Relaxed crystal structures

RbNi2Se3 (R-3m), relaxed in r2SCAN:
{"group": "R-3m", "cell": {"a": 6.988, "c": 20.584}, "sites": [["Rb", "6c", 0, 0, 0.1985], ["Ni", "3a", 0, 0, 0], ["Ni", "9e", 0.5, 0, 0], ["Se", "18h", 0.1619, 0.8381, 0.6088]]}

NiGeSe (P21/c), relaxed in r2SCAN:
{"group": "P2_1/c", "cell": {"a": 6.015, "b": 5.802, "c": 5.95, "beta": 105.35}, "sites": [["Ni", "4e", 0.2504, -0.0049, 0.2588], ["Ge", "4e", 0.135, 0.6301, 0.3637], ["Se", "4e", 0.346, 0.37, 0.1559]]}

NiSiSe (Pca21), relaxed in r2SCAN:
{"group": "Pca2_1", "cell": {"a": 5.68, "b": 5.756, "c": 5.645}, "sites": [["Ni", "4a", 1.0101, 0.2406, 0], ["Si", "4a", 0.6196, 0.8805, 0.6213], ["Se", "4a", 0.3799, 0.6356, 0.3845]]}

NiGeSe (P213), relaxed in r2SCAN:
{"group": "P2_13", "cell": {"a": 5.802}, "sites": [["Ni", "4a", 0.0001, 0.0001, 0.0001], ["Ge", "4a", 0.6209, 0.6209, 0.6209], ["Se", "4a", 0.3742, 0.3742, 0.3742]]}

NiSnSe (Pca21), relaxed in r2SCAN:
{"group": "Pca2_1", "cell": {"a": 6.072, "b": 6.058, "c": 6.054}, "sites": [["Ni", "4a", 0.9889, 0.2683, 0], ["Sn", "4a", 0.6284, 0.8744, 0.6243], ["Se", "4a", 0.3718, 0.6233, 0.3671]]}

NiZrSe2 (P3m1), relaxed in r2SCAN:
{"group": "P3m1", "cell": {"a": 3.88, "c": 5.994}, "sites": [["Zr", "1a", 0, 0, 0], ["Se", "1b", "1/3", "2/3", 0.2684], ["Se", "1c", "2/3", "1/3", 0.7378], ["Ni", "1c", "2/3", "1/3", 0.328]]}

NiZrSe2 (P21/m), relaxed in r2SCAN:
{"group": "P2_1/m", "cell": {"a": 6.525, "b": 3.913, "c": 6.18, "beta": 88.13}, "sites": [["Zr", "2e", 0.758, 0.25, 1.0164], ["Se", "2e", 0.1026, 0.25, 0.28], ["Se", "2e", 0.4337, 0.25, 0.7466], ["Ni", "2e", 0.0816, 0.25, 0.703]]}

NiHfSe2 (P3m1), relaxed in r2SCAN:
{"group": "P3m1", "cell": {"a": 3.867, "c": 5.959}, "sites": [["Hf", "1a", 0, 0, 0], ["Se", "1b", "1/3", "2/3", 0.2638], ["Se", "1c", "2/3", "1/3", 0.7401], ["Ni", "1c", "2/3", "1/3", 0.3237]]}

NiGeSe (Pmn21), relaxed in r2SCAN:
{"group": "Pmn2_1", "cell": {"a": 3.557, "b": 4.87, "c": 5.782}, "sites": [["Ni", "2a", 0, 0.246, 0], ["Ge", "2a", 0, 0.4634, 0.366], ["Se", "2a", 0, 0.0518, 0.6266]]}

NiGa2Se2 (R3m), relaxed in r2SCAN:
{"group": "R3m", "cell": {"a": 3.773, "c": 24.848}, "sites": [["Ni", "3a", 0, 0, 0], ["Se", "3a", 0, 0, 0.1001], ["Se", "3a", 0, 0, 0.8998], ["Ga", "3a", 0, 0, 0.2834], ["Ga", "3a", 0, 0, 0.3832]]}
